Relaxed crystal structures

MgGe2Se3 (P-3m1), relaxed in r2SCAN:
{"group": "P-3m1", "cell": {"a": 3.963, "c": 9.674}, "sites": [["Mg", "1a", 0, 0, 0], ["Ge", "2d", "1/3", "2/3", 0.333], ["Se", "1b", 0, 0, 0.5], ["Se", "2d", "1/3", "2/3", 0.8407]]}

Mg2AlSbSe5 (P3m1), relaxed in r2SCAN:
{"group": "P3m1", "cell": {"a": 3.935, "c": 16.392}, "sites": [["Se", "1a", 0, 0, 0], ["Al", "1b", "1/3", "2/3", 0.062], ["Se", "1b", "1/3", "2/3", 0.2023], ["Mg", "1c", "2/3", "1/3", 0.2862], ["Se", "1a", 0, 0, 0.3848], ["Mg", "1b", "1/3", "2/3", 0.4789], ["Se", "1c", "2/3", "1/3", 0.5729], ["Sb", "1a", 0, 0, 0.693], ["Se", "1b", "1/3", "2/3", 0.7889]]}

BiMg2AlSe5 (P3m1), relaxed in r2SCAN:
{"group": "P3m1", "cell": {"a": 3.963, "c": 16.468}, "sites": [["Se", "1a", 0, 0, 0], ["Al", "1b", "1/3", "2/3", 0.0608], ["Se", "1b", "1/3", "2/3", 0.2007], ["Mg", "1c", "2/3", "1/3", 0.2833], ["Se", "1a", 0, 0, 0.3815], ["Mg", "1b", "1/3", "2/3", 0.4746], ["Se", "1c", "2/3", "1/3", 0.5675], ["Bi", "1a", 0, 0, 0.6919], ["Se", "1b", "1/3", "2/3", 0.7915]]}

BiMg2AlS5 (P3m1), relaxed in r2SCAN:
{"group": "P3m1", "cell": {"a": 3.788, "c": 15.652}, "sites": [["S", "1a", 0, 0, 0], ["Al", "1b", "1/3", "2/3", 0.0562], ["S", "1b", "1/3", "2/3", 0.1951], ["Mg", "1c", "2/3", "1/3", 0.2782], ["S", "1a", 0, 0, 0.3764], ["Mg", "1b", "1/3", "2/3", 0.469], ["S", "1c", "2/3", "1/3", 0.5623], ["Bi", "1a", 0, 0, 0.6891], ["S", "1b", "1/3", "2/3", 0.7885]]}

BiMg2GaS5 (P3m1), relaxed in r2SCAN:
{"group": "P3m1", "cell": {"a": 3.793, "c": 15.681}, "sites": [["S", "1a", 0, 0, 0], ["Ga", "1b", "1/3", "2/3", 0.0595], ["S", "1b", "1/3", "2/3", 0.1997], ["Mg", "1c", "2/3", "1/3", 0.2815], ["S", "1a", 0, 0, 0.3793], ["Mg", "1b", "1/3", "2/3", 0.472], ["S", "1c", "2/3", "1/3", 0.5645], ["Bi", "1a", 0, 0, 0.6913], ["S", "1b", "1/3", "2/3", 0.7903]]}
